Relaxed surfaces of EuCd2As2 (P-3m1)

Miller indices refer to the conventional cell with roughly a = 4.5 Å, c = 7.3 Å. A slab's termination, or an adsorbate's site, needn't be the most stable one. Unless it was free, the lattice is the bulk crystal's, which may come from another functional.

A (0001) slab (4 As, 4 Cd and 2 Eu atoms, net moment 14 μB), relaxed in r2SCAN+rVV10:
10
Lattice="4.44 0 0 -2.22 3.8451 0 0 0 27.9368" pbc="T T F"
Cd 2.22 1.282 7.94
As 0 2.563 8.507
Eu 0 0 10.365
As 2.22 1.282 12.114
Cd 0 2.563 12.993
Cd 2.22 1.282 14.943
As 0 2.563 15.823
Eu 0 0 17.571
As 2.22 1.282 19.43
Cd 0 2.563 19.997

A (10-11) slab (8 As, 8 Cd and 4 Eu atoms, net moment 28 μB), relaxed in r2SCAN+rVV10:
20
Lattice="4.44 0 0 2.22 8.1741 0 0 0 27.6876" pbc="T T F"
Cd 2.22 1.693 8.202
As 4.44 0.269 8.344
Eu 4.44 6.353 8.814
As 2.22 4.228 8.945
Cd 4.44 2.984 9.866
Cd 2.22 8.122 11.044
As 4.44 6.728 11.831
Eu 2.22 4.564 12.136
As 4.44 2.396 12.484
Cd 2.22 1.019 13.172
Cd 4.44 6.285 14.515
As 2.22 4.908 15.204
Eu 4.44 2.741 15.552
As 2.22 0.577 15.856
Cd 2.22 7.356 16.643
Cd 2.22 4.32 17.821
As 4.44 3.076 18.742
Eu 2.22 0.952 18.873
As 2.22 7.035 19.344
Cd 4.44 5.612 19.486

A (11-22) slab (12 As, 12 Cd and 6 Eu atoms, net moment 42 μB), relaxed in r2SCAN+rVV10:
30
Lattice="7.6902 0 0 0 8.4702 0 0 0 26.8567" pbc="T T F"
As 1.222 0.408 7.674
Cd 6.531 1.036 8.544
Eu 7.578 6.265 8.821
Cd 1.25 2.61 9.217
As 6.369 3.542 9.575
As 5.039 7.61 9.652
Cd 2.48 8.337 9.932
Eu 3.879 4.979 10.693
Cd 5.105 1.62 11.108
As 1.271 6.466 11.541
As 2.585 2.378 11.578
Cd 6.364 7.242 11.977
Eu 7.689 3.811 12.42
Cd 1.312 0.421 12.928
As 6.426 1.17 13.44
As 5.109 5.297 13.417
Cd 2.533 6.046 13.929
Eu 3.847 2.656 14.436
Cd 5.172 7.696 14.88
As 2.574 0.002 15.316
As 1.26 4.09 15.279
Cd 6.431 4.847 15.749
Eu 7.656 1.488 16.164
Cd 1.365 6.6 16.924
As 6.496 7.327 17.205
As 5.166 2.926 17.282
Cd 2.595 3.857 17.64
Eu 3.957 0.202 18.035
Cd 5.004 5.431 18.313
As 2.623 6.059 19.182

A (10-13) slab (12 As, 12 Cd and 6 Eu atoms, net moment 42 μB), relaxed in r2SCAN+rVV10:
30
Lattice="4.44 0 0 2.22 13.605 0 0 0 27.3979" pbc="T T F"
As 2.22 1.858 7.867
Cd 4.44 0.438 8.011
Eu 4.44 3.778 8.632
As 2.22 5.928 9.329
Cd 4.44 7.445 9.508
Cd 4.44 10.553 9.71
As 2.22 12.023 9.783
Eu 2.22 0.509 10.631
As 4.44 2.589 11.448
Cd 2.22 4.172 11.436
Cd 2.22 7.323 11.801
As 4.44 8.913 11.927
Eu 2.22 10.94 12.67
As 4.44 12.94 13.49
Cd 4.44 0.89 13.57
Cd 4.44 4.063 13.828
As 2.22 5.618 13.908
Eu 4.44 7.618 14.727
As 2.22 9.644 15.471
Cd 4.44 11.235 15.597
As 4.44 2.364 15.95
Cd 2.22 0.781 15.962
Eu 2.22 4.443 16.767
As 4.44 6.535 17.615
Cd 2.22 8.005 17.688
Cd 2.22 11.112 17.89
As 4.44 12.63 18.069
Eu 4.44 1.175 18.766
Cd 4.44 4.515 19.387
As 2.22 3.095 19.531
